Relaxed structures from a DFT study of an adlayer of Me-amd on Al/Sc-terminated Al3Sc(111)

They can include metastable forms and reference structures, such as a clean host or a free molecule. Learned potentials proposed many of the starting structures, and made any amorphous part.

A slab (Al84C4H9N2Sc28), relaxed in rev-vdW-DF2 with the first 56 atoms held:
127
Lattice="15.3199 0 0 -7.66 13.2674 0 0 0 27.5" pbc="T T F"
Sc 0 0 6
Al 7.66 0 6
Al 2.736 0.948 6
Al 10.396 0.948 6
Sc 5.471 1.895 6
Al 13.131 1.895 6
Al 0.547 2.843 6
Al 8.207 2.843 6
Al 3.283 3.791 6
Sc 10.943 3.791 6
Al -1.641 4.738 6
Al 6.019 4.738 6
Sc 1.094 5.686 6
Al 8.754 5.686 6
Al -3.83 6.634 6
Al 3.83 6.634 6
Al -1.094 7.581 6
Sc 6.566 7.581 6
Al 1.641 8.529 6
Al 9.301 8.529 6
Sc -3.283 9.477 6
Al 4.377 9.477 6
Al -0.547 10.424 6
Al 7.113 10.424 6
Al -5.471 11.372 6
Sc 2.189 11.372 6
Al -2.736 12.32 6
Al 4.924 12.32 6
Al 6.019 0.316 8.364
Al 13.678 0.316 8.364
Al 1.094 1.264 8.364
Sc 8.754 1.264 8.364
Al 3.83 2.211 8.364
Al 11.49 2.211 8.364
Sc -1.094 3.159 8.364
Al 6.566 3.159 8.364
Al 1.641 4.107 8.364
Al 9.301 4.107 8.364
Sc 4.377 5.054 8.364
Al 12.037 5.054 8.364
Al -0.547 6.002 8.364
Al 7.113 6.002 8.364
Al 2.189 6.95 8.364
Sc 9.848 6.95 8.364
Al -2.736 7.897 8.364
Al 4.924 7.897 8.364
Sc 0 8.845 8.364
Al 7.66 8.845 8.364
Al -4.924 9.793 8.364
Al 2.736 9.793 8.364
Al -2.189 10.74 8.364
Sc 5.471 10.74 8.364
Al 0.547 11.688 8.364
Al 8.207 11.688 8.364
Sc -4.377 12.636 8.364
Al 3.283 12.636 8.364
Sc 2.182 2.527 10.727
Al 4.901 3.478 10.742
Al 2.729 5.354 10.723
Al 10.408 5.386 10.742
Sc -2.177 6.318 10.725
Sc 8.777 10.115 10.696
Al 3.846 11.066 10.748
Sc -1.087 12.01 10.735
Al 4.358 0.603 10.767
Sc 12.037 0.616 10.758
Al -0.562 1.598 10.766
Al 7.139 1.585 10.781
Al 9.826 2.505 10.783
Al 12.612 3.464 10.773
Al -0.039 4.387 10.753
Sc 7.649 4.433 10.764
Al 5.438 6.274 10.85
Al 0.539 7.296 10.756
Al 8.213 7.279 10.771
Al -4.399 8.177 10.795
Sc 3.299 8.229 10.768
Al -1.602 9.16 10.782
Al 6.012 9.202 10.829
Al 1.079 10.087 10.78
Al -3.827 11.086 10.775
Al 6.567 11.992 10.757
Al -5.974 12.952 10.77
Al 1.626 12.991 10.771
Sc 1.029 5.662 13.02
Sc 0.009 0.018 13.053
Sc 5.46 1.882 13.05
Sc 10.961 3.789 13.063
Al 8.932 5.75 13.082
Al 3.675 6.558 13.117
Sc -3.27 9.489 13.067
Al 7.203 10.51 13.134
Sc 2.184 11.387 13.054
Al 0.522 2.84 13.25
Al 3.272 3.799 13.187
Sc 6.562 7.592 13.187
Al 1.589 8.53 13.22
Al 9.343 8.539 13.242
Al 7.675 0.025 13.284
Al 2.739 0.927 13.25
Al 10.37 0.962 13.294
Al 13.139 1.902 13.274
Al 8.186 2.84 13.267
Al -1.649 4.706 13.26
Al -3.8 6.649 13.279
Al -1.087 7.609 13.265
Al -0.541 10.414 13.275
Al -5.44 11.407 13.254
Al 4.943 12.24 13.254
Al -2.75 12.332 13.274
Al 5.966 4.662 13.358
Al 4.325 9.503 13.388
N 6.069 6.07 14.703
N 5.203 8.393 14.739
C 4.84 6.938 14.802
H 7.666 5.111 15.689
H 5.842 10.112 15.778
C 6.83 5.788 15.935
H 3.67 5.527 15.969
C 3.963 6.588 16.003
H 3.048 7.2 16
C 5.609 9.057 15.992
H 7.268 6.692 16.386
H 6.51 8.61 16.44
H 6.209 5.282 16.695
H 4.8 9.04 16.743
H 4.485 6.765 16.96

A slab (Al84C4H9N2Sc28), relaxed in rev-vdW-DF2 with the first 56 atoms held:
127
Lattice="15.3199 0 0 -7.66 13.2674 0 0 0 27.5" pbc="T T F"
Sc 0 0 6
Al 7.66 0 6
Al 2.736 0.948 6
Al 10.396 0.948 6
Sc 5.471 1.895 6
Al 13.131 1.895 6
Al 0.547 2.843 6
Al 8.207 2.843 6
Al 3.283 3.791 6
Sc 10.943 3.791 6
Al -1.641 4.738 6
Al 6.019 4.738 6
Sc 1.094 5.686 6
Al 8.754 5.686 6
Al -3.83 6.634 6
Al 3.83 6.634 6
Al -1.094 7.581 6
Sc 6.566 7.581 6
Al 1.641 8.529 6
Al 9.301 8.529 6
Sc -3.283 9.477 6
Al 4.377 9.477 6
Al -0.547 10.424 6
Al 7.113 10.424 6
Al -5.471 11.372 6
Sc 2.189 11.372 6
Al -2.736 12.32 6
Al 4.924 12.32 6
Al 6.019 0.316 8.364
Al 13.678 0.316 8.364
Al 1.094 1.264 8.364
Sc 8.754 1.264 8.364
Al 3.83 2.211 8.364
Al 11.49 2.211 8.364
Sc -1.094 3.159 8.364
Al 6.566 3.159 8.364
Al 1.641 4.107 8.364
Al 9.301 4.107 8.364
Sc 4.377 5.054 8.364
Al 12.037 5.054 8.364
Al -0.547 6.002 8.364
Al 7.113 6.002 8.364
Al 2.189 6.95 8.364
Sc 9.848 6.95 8.364
Al -2.736 7.897 8.364
Al 4.924 7.897 8.364
Sc 0 8.845 8.364
Al 7.66 8.845 8.364
Al -4.924 9.793 8.364
Al 2.736 9.793 8.364
Al -2.189 10.74 8.364
Sc 5.471 10.74 8.364
Al 0.547 11.688 8.364
Al 8.207 11.688 8.364
Sc -4.377 12.636 8.364
Al 3.283 12.636 8.364
Sc 12.027 0.632 10.712
Al -0.025 4.429 10.744
Sc 7.656 4.425 10.726
Sc -2.187 6.322 10.719
Sc 3.282 8.215 10.725
Sc 8.761 10.098 10.707
Sc -1.092 12.009 10.725
Al 4.354 0.612 10.768
Al -0.567 1.577 10.824
Al 7.145 1.578 10.775
Sc 2.155 2.535 10.821
Al 9.825 2.511 10.777
Al 4.91 3.504 10.773
Al 12.617 3.469 10.78
Al 2.767 5.373 10.75
Al 10.387 5.394 10.774
Al 5.449 6.293 10.781
Al 0.535 7.316 10.754
Al 8.244 7.252 10.775
Al -4.392 8.183 10.778
Al -1.607 9.162 10.775
Al 6.008 9.186 10.765
Al 1.078 10.095 10.776
Al 3.872 11.05 10.783
Al -3.837 11.09 10.775
Al 6.559 11.997 10.803
Al -6.01 12.942 10.801
Al 1.629 12.98 10.773
Sc 1.114 5.724 13.004
Sc 5.489 1.899 13.066
Sc 10.941 3.797 13.065
Sc 6.572 7.577 13.06
Sc -3.266 9.467 13.062
Al 7.071 10.372 13.136
Sc 2.187 11.375 13.063
Al 2.827 0.869 13.16
Al 13.109 1.924 13.186
Al 3.34 3.861 13.207
Al -1.621 4.745 13.191
Al -5.401 11.346 13.179
Al 4.902 12.281 13.207
Al 7.682 0.023 13.263
Al 10.381 0.959 13.256
Al 8.219 2.828 13.257
Al 6.014 4.749 13.268
Al 8.773 5.705 13.261
Al 3.844 6.636 13.263
Al 11.481 6.637 13.258
Al -1.067 7.605 13.25
Al 1.628 8.541 13.263
Al 9.317 8.509 13.258
Al 4.391 9.491 13.264
Al -0.534 10.409 13.259
Al -2.724 12.313 13.27
Sc -7.643 13.25 13.311
Al 0.503 2.904 13.409
N 0.692 2.821 15.35
N 0.32 0.55 15.391
H 0.6 4.914 15.431
H 7.46 11.785 15.482
C 0.604 1.678 16.042
C 0.92 4.07 16.071
C 7.805 12.588 16.162
H 1.981 4.223 16.334
H -6.574 12.228 16.614
H 7.032 12.686 16.942
H 0.306 4.149 16.983
C 0.82 1.689 17.534
H 1.61 2.397 17.811
H 1.097 0.699 17.909
H -0.101 1.999 18.055

A slab (Al84C4H9N2Sc28), relaxed in rev-vdW-DF2 with the first 56 atoms held:
127
Lattice="15.3199 0 0 -7.66 13.2674 0 0 0 27.5" pbc="T T F"
Sc 0 0 6
Al 7.66 0 6
Al 2.736 0.948 6
Al 10.396 0.948 6
Sc 5.471 1.895 6
Al 13.131 1.895 6
Al 0.547 2.843 6
Al 8.207 2.843 6
Al 3.283 3.791 6
Sc 10.943 3.791 6
Al -1.641 4.738 6
Al 6.019 4.738 6
Sc 1.094 5.686 6
Al 8.754 5.686 6
Al -3.83 6.634 6
Al 3.83 6.634 6
Al -1.094 7.581 6
Sc 6.566 7.581 6
Al 1.641 8.529 6
Al 9.301 8.529 6
Sc -3.283 9.477 6
Al 4.377 9.477 6
Al -0.547 10.424 6
Al 7.113 10.424 6
Al -5.471 11.372 6
Sc 2.189 11.372 6
Al -2.736 12.32 6
Al 4.924 12.32 6
Al 6.019 0.316 8.364
Al 13.678 0.316 8.364
Al 1.094 1.264 8.364
Sc 8.754 1.264 8.364
Al 3.83 2.211 8.364
Al 11.49 2.211 8.364
Sc -1.094 3.159 8.364
Al 6.566 3.159 8.364
Al 1.641 4.107 8.364
Al 9.301 4.107 8.364
Sc 4.377 5.054 8.364
Al 12.037 5.054 8.364
Al -0.547 6.002 8.364
Al 7.113 6.002 8.364
Al 2.189 6.95 8.364
Sc 9.848 6.95 8.364
Al -2.736 7.897 8.364
Al 4.924 7.897 8.364
Sc 0 8.845 8.364
Al 7.66 8.845 8.364
Al -4.924 9.793 8.364
Al 2.736 9.793 8.364
Al -2.189 10.74 8.364
Sc 5.471 10.74 8.364
Al 0.547 11.688 8.364
Al 8.207 11.688 8.364
Sc -4.377 12.636 8.364
Al 3.283 12.636 8.364
Sc 12.031 0.637 10.713
Sc 2.197 2.538 10.709
Sc 7.663 4.425 10.728
Sc -2.188 6.323 10.725
Al 8.237 7.258 10.748
Sc 3.282 8.213 10.722
Al 5.995 9.169 10.743
Sc -1.094 12.005 10.722
Al 4.358 0.607 10.779
Al -0.55 1.592 10.798
Al 7.15 1.574 10.779
Al 9.826 2.506 10.779
Al 4.924 3.502 10.772
Al 12.625 3.474 10.78
Al -0.019 4.41 10.764
Al 2.771 5.369 10.772
Al 10.387 5.404 10.779
Al 5.442 6.28 10.757
Al 0.538 7.297 10.774
Al -4.4 8.195 10.774
Al -1.608 9.159 10.775
Al 1.076 10.091 10.776
Sc 8.722 10.12 10.819
Al -3.842 11.088 10.766
Al 3.863 11.052 10.78
Al 6.55 12.016 10.827
Al -6.005 12.962 10.805
Al 1.629 12.977 10.775
Sc 6.568 7.546 13.005
Sc 5.492 1.905 13.063
Al 0.529 2.919 13.135
Sc 10.944 3.796 13.064
Sc 1.101 5.698 13.059
Sc -3.266 9.475 13.065
Sc 2.187 11.37 13.064
Al 2.808 0.955 13.187
Al 13.125 1.954 13.197
Al 9.33 8.448 13.194
Al 4.399 9.472 13.207
Al -5.358 11.425 13.169
Al 4.896 12.299 13.172
Sc 0.022 0.021 13.315
Al 7.682 0.02 13.261
Al 10.383 0.952 13.262
Al 8.224 2.824 13.264
Al 3.304 3.809 13.26
Al -1.636 4.736 13.259
Al 6.005 4.744 13.261
Al 8.769 5.688 13.263
Al 3.843 6.609 13.255
Al 11.484 6.635 13.272
Al -1.074 7.605 13.261
Al 1.632 8.535 13.254
Al -0.532 10.404 13.254
Al -2.719 12.33 13.265
Al 7.075 10.386 13.417
H 7.248 8.312 15.401
N 7.269 10.411 15.36
N 7.625 12.683 15.405
H 0.391 1.471 15.463
C 7.056 9.16 16.085
C 7.431 11.541 16.061
C 0.201 0.64 16.169
H 6.026 9.062 16.47
H 1.094 0.572 16.814
H 14.647 0.942 16.771
H 7.766 9.03 16.916
C 7.396 11.487 17.567
H 6.561 10.865 17.914
H 8.324 11.034 17.954
H 7.296 12.48 18.013

A slab (Al84C4H9N2Sc28), relaxed in rev-vdW-DF2 with the first 56 atoms held:
127
Lattice="15.3199 0 0 -7.66 13.2674 0 0 0 27.5" pbc="T T F"
Sc 0 0 6
Al 7.66 0 6
Al 2.736 0.948 6
Al 10.396 0.948 6
Sc 5.471 1.895 6
Al 13.131 1.895 6
Al 0.547 2.843 6
Al 8.207 2.843 6
Al 3.283 3.791 6
Sc 10.943 3.791 6
Al -1.641 4.738 6
Al 6.019 4.738 6
Sc 1.094 5.686 6
Al 8.754 5.686 6
Al -3.83 6.634 6
Al 3.83 6.634 6
Al -1.094 7.581 6
Sc 6.566 7.581 6
Al 1.641 8.529 6
Al 9.301 8.529 6
Sc -3.283 9.477 6
Al 4.377 9.477 6
Al -0.547 10.424 6
Al 7.113 10.424 6
Al -5.471 11.372 6
Sc 2.189 11.372 6
Al -2.736 12.32 6
Al 4.924 12.32 6
Al 6.019 0.316 8.364
Al 13.678 0.316 8.364
Al 1.094 1.264 8.364
Sc 8.754 1.264 8.364
Al 3.83 2.211 8.364
Al 11.49 2.211 8.364
Sc -1.094 3.159 8.364
Al 6.566 3.159 8.364
Al 1.641 4.107 8.364
Al 9.301 4.107 8.364
Sc 4.377 5.054 8.364
Al 12.037 5.054 8.364
Al -0.547 6.002 8.364
Al 7.113 6.002 8.364
Al 2.189 6.95 8.364
Sc 9.848 6.95 8.364
Al -2.736 7.897 8.364
Al 4.924 7.897 8.364
Sc 0 8.845 8.364
Al 7.66 8.845 8.364
Al -4.924 9.793 8.364
Al 2.736 9.793 8.364
Al -2.189 10.74 8.364
Sc 5.471 10.74 8.364
Al 0.547 11.688 8.364
Al 8.207 11.688 8.364
Sc -4.377 12.636 8.364
Al 3.283 12.636 8.364
Sc 12.026 0.635 10.701
Sc 2.204 2.556 10.691
Sc 7.671 4.444 10.745
Sc -2.187 6.3 10.724
Al 5.432 6.279 10.747
Al 8.218 7.261 10.729
Sc 3.27 8.216 10.739
Al 5.993 9.145 10.711
Al -3.786 11.033 10.719
Sc -1.077 12.013 10.711
Al 4.368 0.615 10.777
Al -0.536 1.564 10.849
Al 7.162 1.588 10.769
Al 9.834 2.515 10.784
Al 12.634 3.449 10.791
Al 4.93 3.51 10.764
Al -0.021 4.382 10.792
Al 2.758 5.372 10.78
Al 10.392 5.406 10.787
Al 0.527 7.295 10.789
Al -4.409 8.199 10.831
Al -1.632 9.156 10.813
Al 1.062 10.077 10.784
Sc 8.742 10.127 10.753
Al 3.854 11.053 10.77
Al 6.543 11.982 10.85
Al -6.021 12.988 10.762
Al 1.631 12.98 10.769
Sc 5.521 1.93 13.049
Sc 6.536 7.531 13
Al -5.195 11.568 12.965
Sc 10.964 3.779 13.073
Sc 1.085 5.67 13.078
Sc 2.167 11.362 13.059
Al 2.824 1.057 13.174
Al 11.468 6.624 13.205
Sc -3.351 9.514 13.188
Al 4.382 9.48 13.232
Al 6.994 10.281 13.182
Al 4.851 12.328 13.176
Al -2.635 12.381 13.241
Al 7.695 0.034 13.257
Al 10.386 0.946 13.263
Al 13.182 1.854 13.286
Al 0.557 2.794 13.277
Al 8.235 2.845 13.275
Al 3.308 3.82 13.257
Al -1.62 4.684 13.254
Al 5.998 4.744 13.265
Al 8.788 5.738 13.297
Al 3.813 6.608 13.274
Al -1.097 7.591 13.271
Al 1.604 8.523 13.273
Al 9.203 8.556 13.293
Al -0.552 10.409 13.271
Sc 7.79 13.023 13.319
N -5.338 9.982 14.488
N 7.706 11.231 14.724
C -6.186 11.327 14.739
H -3.811 8.743 15.336
C -4.55 9.524 15.65
H 5.924 10.964 15.813
H -4.573 12.342 15.805
C -5.639 12.104 15.926
C 7.006 11.014 16.005
H -6.167 13.072 15.993
H -3.994 10.331 16.145
H -5.177 9.005 16.397
H 7.315 10.063 16.475
H 7.182 11.835 16.717
H -5.78 11.588 16.892

A slab (Al84C4H9N2Sc28), relaxed in rev-vdW-DF2 with the first 56 atoms held:
127
Lattice="15.3199 0 0 -7.66 13.2674 0 0 0 27.5" pbc="T T F"
Sc 0 0 6
Al 7.66 0 6
Al 2.736 0.948 6
Al 10.396 0.948 6
Sc 5.471 1.895 6
Al 13.131 1.895 6
Al 0.547 2.843 6
Al 8.207 2.843 6
Al 3.283 3.791 6
Sc 10.943 3.791 6
Al -1.641 4.738 6
Al 6.019 4.738 6
Sc 1.094 5.686 6
Al 8.754 5.686 6
Al -3.83 6.634 6
Al 3.83 6.634 6
Al -1.094 7.581 6
Sc 6.566 7.581 6
Al 1.641 8.529 6
Al 9.301 8.529 6
Sc -3.283 9.477 6
Al 4.377 9.477 6
Al -0.547 10.424 6
Al 7.113 10.424 6
Al -5.471 11.372 6
Sc 2.189 11.372 6
Al -2.736 12.32 6
Al 4.924 12.32 6
Al 6.019 0.316 8.364
Al 13.678 0.316 8.364
Al 1.094 1.264 8.364
Sc 8.754 1.264 8.364
Al 3.83 2.211 8.364
Al 11.49 2.211 8.364
Sc -1.094 3.159 8.364
Al 6.566 3.159 8.364
Al 1.641 4.107 8.364
Al 9.301 4.107 8.364
Sc 4.377 5.054 8.364
Al 12.037 5.054 8.364
Al -0.547 6.002 8.364
Al 7.113 6.002 8.364
Al 2.189 6.95 8.364
Sc 9.848 6.95 8.364
Al -2.736 7.897 8.364
Al 4.924 7.897 8.364
Sc 0 8.845 8.364
Al 7.66 8.845 8.364
Al -4.924 9.793 8.364
Al 2.736 9.793 8.364
Al -2.189 10.74 8.364
Sc 5.471 10.74 8.364
Al 0.547 11.688 8.364
Al 8.207 11.688 8.364
Sc -4.377 12.636 8.364
Al 3.283 12.636 8.364
Sc 12.036 0.633 10.723
Sc 2.181 2.534 10.712
Sc 7.668 4.434 10.708
Sc -2.185 6.322 10.728
Sc 3.283 8.218 10.725
Al -1.611 9.155 10.749
Sc 8.752 10.108 10.72
Al -3.855 11.062 10.741
Al 4.359 0.645 10.829
Al -0.56 1.605 10.774
Al 7.125 1.591 10.803
Al 9.829 2.502 10.779
Al 4.921 3.487 10.8
Al 12.621 3.47 10.778
Al -0.023 4.402 10.778
Al 2.777 5.368 10.781
Al 10.395 5.398 10.772
Al 5.452 6.305 10.765
Al 0.539 7.299 10.779
Al 8.242 7.265 10.772
Al -4.407 8.175 10.757
Al 6.009 9.192 10.774
Al 1.069 10.089 10.777
Al 3.863 11.053 10.775
Sc -1.128 12.015 10.82
Al 6.546 11.986 10.776
Al -5.986 12.949 10.78
Al 1.629 12.981 10.764
Sc -3.279 9.442 13.004
Sc 15.317 -0.001 13.064
Sc 10.964 3.801 13.063
Al 6.002 4.812 13.139
Sc 1.096 5.691 13.064
Sc 6.572 7.593 13.059
Sc 2.205 11.371 13.066
Al 7.778 0.051 13.16
Al 2.707 0.935 13.182
Al 8.28 2.852 13.181
Al 3.276 3.846 13.205
Al -0.523 10.349 13.207
Al -5.456 11.367 13.195
Al 10.411 0.959 13.267
Sc 5.494 1.914 13.314
Al 13.152 1.916 13.26
Al 0.533 2.848 13.259
Al -1.624 4.721 13.264
Al 8.775 5.706 13.259
Al 3.836 6.63 13.259
Al 11.476 6.64 13.261
Al -1.079 7.584 13.264
Al 1.634 8.531 13.272
Al 9.315 8.506 13.256
Al 4.396 9.499 13.262
Al 7.102 10.431 13.254
Al 4.939 12.299 13.254
Al -2.798 12.286 13.411
N 5.548 1.275 15.394
H -3.445 10.376 15.427
N -2.599 12.294 15.352
H 5.816 3.356 15.48
C 5.386 0.125 16.046
C -2.853 11.05 16.074
C 5.823 2.486 16.165
H -1.924 10.524 16.355
H 6.82 2.475 16.64
H 5.051 2.686 16.927
H -3.469 11.203 16.974
C 5.553 0.04 17.542
H -1.628 12.364 17.831
H 6.158 0.865 17.929
H 4.571 0.08 18.042

A slab (Al84C8H18N4Sc28), relaxed in rev-vdW-DF2 with the first 56 atoms held:
142
Lattice="15.3199 0 0 -7.66 13.2674 0 0 0 27.5" pbc="T T F"
Sc 0 0 6
Al 7.66 0 6
Al 2.736 0.948 6
Al 10.396 0.948 6
Sc 5.471 1.895 6
Al 13.131 1.895 6
Al 0.547 2.843 6
Al 8.207 2.843 6
Al 3.283 3.791 6
Sc 10.943 3.791 6
Al -1.641 4.738 6
Al 6.019 4.738 6
Sc 1.094 5.686 6
Al 8.754 5.686 6
Al -3.83 6.634 6
Al 3.83 6.634 6
Al -1.094 7.581 6
Sc 6.566 7.581 6
Al 1.641 8.529 6
Al 9.301 8.529 6
Sc -3.283 9.477 6
Al 4.377 9.477 6
Al -0.547 10.424 6
Al 7.113 10.424 6
Al -5.471 11.372 6
Sc 2.189 11.372 6
Al -2.736 12.32 6
Al 4.924 12.32 6
Al 6.019 0.316 8.364
Al 13.678 0.316 8.364
Al 1.094 1.264 8.364
Sc 8.754 1.264 8.364
Al 3.83 2.211 8.364
Al 11.49 2.211 8.364
Sc -1.094 3.159 8.364
Al 6.566 3.159 8.364
Al 1.641 4.107 8.364
Al 9.301 4.107 8.364
Sc 4.377 5.054 8.364
Al 12.037 5.054 8.364
Al -0.547 6.002 8.364
Al 7.113 6.002 8.364
Al 2.189 6.95 8.364
Sc 9.848 6.95 8.364
Al -2.736 7.897 8.364
Al 4.924 7.897 8.364
Sc 0 8.845 8.364
Al 7.66 8.845 8.364
Al -4.924 9.793 8.364
Al 2.736 9.793 8.364
Al -2.189 10.74 8.364
Sc 5.471 10.74 8.364
Al 0.547 11.688 8.364
Al 8.207 11.688 8.364
Sc -4.377 12.636 8.364
Al 3.283 12.636 8.364
Al 4.377 0.614 10.744
Al 4.893 3.471 10.734
Al 2.721 5.347 10.712
Al 10.391 5.358 10.71
Al 0.554 7.287 10.724
Al 8.166 7.266 10.72
Sc 8.796 10.127 10.737
Sc -1.065 12.016 10.703
Al -5.993 12.966 10.738
Sc 12.044 0.62 10.768
Al -0.569 1.608 10.763
Al 7.149 1.591 10.771
Sc 2.18 2.51 10.755
Al 9.825 2.499 10.77
Al 12.605 3.473 10.774
Al -0.042 4.387 10.753
Sc 7.64 4.431 10.761
Sc -2.192 6.328 10.763
Al 5.422 6.265 10.824
Al -4.409 8.155 10.849
Sc 3.306 8.229 10.761
Al -1.629 9.181 10.763
Al 6.011 9.2 10.813
Al 1.076 10.075 10.792
Al -3.825 11.1 10.821
Al 3.85 11.067 10.751
Al 6.572 11.991 10.757
Al 1.637 12.994 10.769
Sc 0.002 0.029 13.042
Sc 5.469 1.901 13.036
Sc 10.948 3.776 13.049
Sc 1.047 5.656 13.011
Al 8.891 5.732 13.034
Al 3.672 6.55 13.093
Al -0.931 7.651 13.076
Al 9.171 8.479 13.093
Al 7.161 10.504 13.11
Sc 2.195 11.4 13.052
Al -2.642 12.409 13.137
Al 2.75 0.873 13.249
Al 3.267 3.786 13.201
Sc 6.474 7.557 13.17
Al 1.636 8.545 13.23
Sc -3.278 9.498 13.172
Al 7.692 0.038 13.28
Al 10.376 0.967 13.314
Al 13.141 1.906 13.302
Al 0.521 2.845 13.293
Al 8.186 2.841 13.272
Al -1.672 4.719 13.275
Al -0.505 10.442 13.256
Al 4.939 12.252 13.276
Al 5.964 4.655 13.351
Al 11.486 6.567 13.361
Al 4.321 9.515 13.397
Al -5.505 11.418 13.371
N 6.039 6.057 14.719
N -3.76 7.984 14.7
N -4.629 10.308 14.727
C 4.81 6.926 14.8
N 5.177 8.38 14.756
C -4.988 8.853 14.788
H 7.654 5.154 15.727
H -2.167 7.034 15.698
H 5.861 10.07 15.813
H -4.005 12.031 15.766
H 3.608 5.512 15.931
H 9.165 7.441 15.944
C -2.998 7.72 15.933
C 6.74 5.723 15.969
C 3.907 6.57 15.979
H 2.995 7.187 15.965
C 9.449 8.504 15.982
C 5.524 9.042 16.025
H 8.533 9.114 15.97
C -4.235 10.975 15.981
H -2.552 8.63 16.366
H -3.334 10.533 16.435
H 7.048 6.614 16.537
H 6.122 5.089 16.63
H 6.339 8.531 16.561
H -3.619 7.232 16.704
H 4.655 9.11 16.703
H -5.048 10.958 16.728
H 4.415 6.738 16.945
H 9.962 8.683 16.943

A slab (Al84C8H18N4Sc28), relaxed in rev-vdW-DF2 with the first 56 atoms held:
142
Lattice="15.3199 0 0 -7.66 13.2674 0 0 0 27.5" pbc="T T F"
Sc 0 0 6
Al 7.66 0 6
Al 2.736 0.948 6
Al 10.396 0.948 6
Sc 5.471 1.895 6
Al 13.131 1.895 6
Al 0.547 2.843 6
Al 8.207 2.843 6
Al 3.283 3.791 6
Sc 10.943 3.791 6
Al -1.641 4.738 6
Al 6.019 4.738 6
Sc 1.094 5.686 6
Al 8.754 5.686 6
Al -3.83 6.634 6
Al 3.83 6.634 6
Al -1.094 7.581 6
Sc 6.566 7.581 6
Al 1.641 8.529 6
Al 9.301 8.529 6
Sc -3.283 9.477 6
Al 4.377 9.477 6
Al -0.547 10.424 6
Al 7.113 10.424 6
Al -5.471 11.372 6
Sc 2.189 11.372 6
Al -2.736 12.32 6
Al 4.924 12.32 6
Al 6.019 0.316 8.364
Al 13.678 0.316 8.364
Al 1.094 1.264 8.364
Sc 8.754 1.264 8.364
Al 3.83 2.211 8.364
Al 11.49 2.211 8.364
Sc -1.094 3.159 8.364
Al 6.566 3.159 8.364
Al 1.641 4.107 8.364
Al 9.301 4.107 8.364
Sc 4.377 5.054 8.364
Al 12.037 5.054 8.364
Al -0.547 6.002 8.364
Al 7.113 6.002 8.364
Al 2.189 6.95 8.364
Sc 9.848 6.95 8.364
Al -2.736 7.897 8.364
Al 4.924 7.897 8.364
Sc 0 8.845 8.364
Al 7.66 8.845 8.364
Al -4.924 9.793 8.364
Al 2.736 9.793 8.364
Al -2.189 10.74 8.364
Sc 5.471 10.74 8.364
Al 0.547 11.688 8.364
Al 8.207 11.688 8.364
Sc -4.377 12.636 8.364
Al 3.283 12.636 8.364
Al 4.349 0.636 10.701
Al -0.545 1.602 10.732
Al 7.109 1.561 10.708
Sc 2.2 2.535 10.73
Al 4.915 3.528 10.728
Sc -2.173 6.305 10.667
Al 0.549 7.274 10.748
Al 8.201 7.268 10.713
Al 1.097 10.087 10.736
Al -6.005 12.965 10.741
Al 1.613 12.954 10.744
Sc 12.027 0.637 10.773
Al 9.818 2.478 10.849
Al 12.584 3.482 10.773
Al -0.022 4.376 10.784
Sc 7.672 4.431 10.768
Al 2.77 5.38 10.772
Al 10.379 5.423 10.838
Al 5.453 6.303 10.769
Al -4.344 8.214 10.75
Sc 3.277 8.228 10.767
Al -1.592 9.154 10.814
Al 6.004 9.203 10.771
Sc 8.767 10.096 10.8
Al -3.857 11.098 10.831
Al 3.87 11.062 10.775
Sc -1.098 11.98 10.767
Al 6.554 11.983 10.783
Sc 0.012 0.019 13.048
Sc 5.409 1.942 12.973
Sc 6.547 7.588 13.045
Sc 2.193 11.36 13.037
Al 13.305 1.956 13.094
Al 8.059 2.768 13.111
Sc 1.115 5.685 13.052
Al -3.728 6.679 13.121
Al -1.041 7.489 13.115
Al 9.286 8.289 13.095
Al -2.735 12.483 13.108
Al 7.66 0.032 13.165
Al 2.729 0.946 13.198
Sc 10.931 3.793 13.193
Al -1.6 4.736 13.241
Al 5.954 4.759 13.23
Sc -3.265 9.509 13.17
Al 0.574 2.864 13.279
Al 3.281 3.827 13.268
Al 3.827 6.637 13.291
Al 1.574 8.563 13.267
Al 4.401 9.507 13.315
Al 7.104 10.455 13.306
Al 4.909 12.32 13.291
Al 10.347 0.865 13.37
Al 8.662 5.666 13.394
Al -0.501 10.456 13.376
Al -5.526 11.447 13.382
N 10.439 2.273 14.715
N -1.894 10.254 14.739
N -4.341 10.658 14.715
C 9.21 3.138 14.811
N 9.568 4.593 14.751
C -2.976 11.29 14.805
H 12.029 1.31 15.708
H 9.357 9.75 15.707
H 10.213 6.312 15.78
H -0.708 8.85 15.768
C 11.216 2.017 15.942
C -4.951 10.12 15.944
H 8.043 1.72 15.967
C 8.325 2.784 16.004
H 7.404 3.387 15.991
C 9.948 5.267 16.006
C -1.524 9.558 15.984
C -2.834 12.233 15.997
H -1.844 12.716 15.987
H -3.603 13.02 15.959
H 11.685 2.926 16.35
H -2.355 8.975 16.412
H -4.387 9.274 16.368
H 10.823 4.805 16.489
H 10.596 1.556 16.73
H 9.115 5.28 16.73
H -5.058 10.894 16.723
H -1.159 10.262 16.752
H 8.835 2.967 16.966
H -2.94 11.7 16.959
